Relaxed structures from a DFT study of gaseous InCl2I; name: dichloroiodoindium

They can include metastable forms and fragments. An ion may have rearranged or come apart. Learned potentials proposed many of the starting structures.

The cation of InCl2I (2 Cl, 1 I and 1 In atoms, charge +1, doublet), relaxed in ωB97X-D3(BJ):
4
pbc="F F F"
In 0.186 0.377 -0.054
Cl 2.349 0.017 0.376
Cl -1.496 1.738 -0.615
I -1.038 -2.132 0.294

The anion of InCl2I (2 Cl, 1 I and 1 In atoms, charge -1, doublet), relaxed in ωB97X-D3(BJ):
4
pbc="F F F"
In -0.101 0.25 0.645
Cl 2.283 0.164 0.197
Cl -1.028 1.819 -0.959
I -1.154 -2.232 0.117
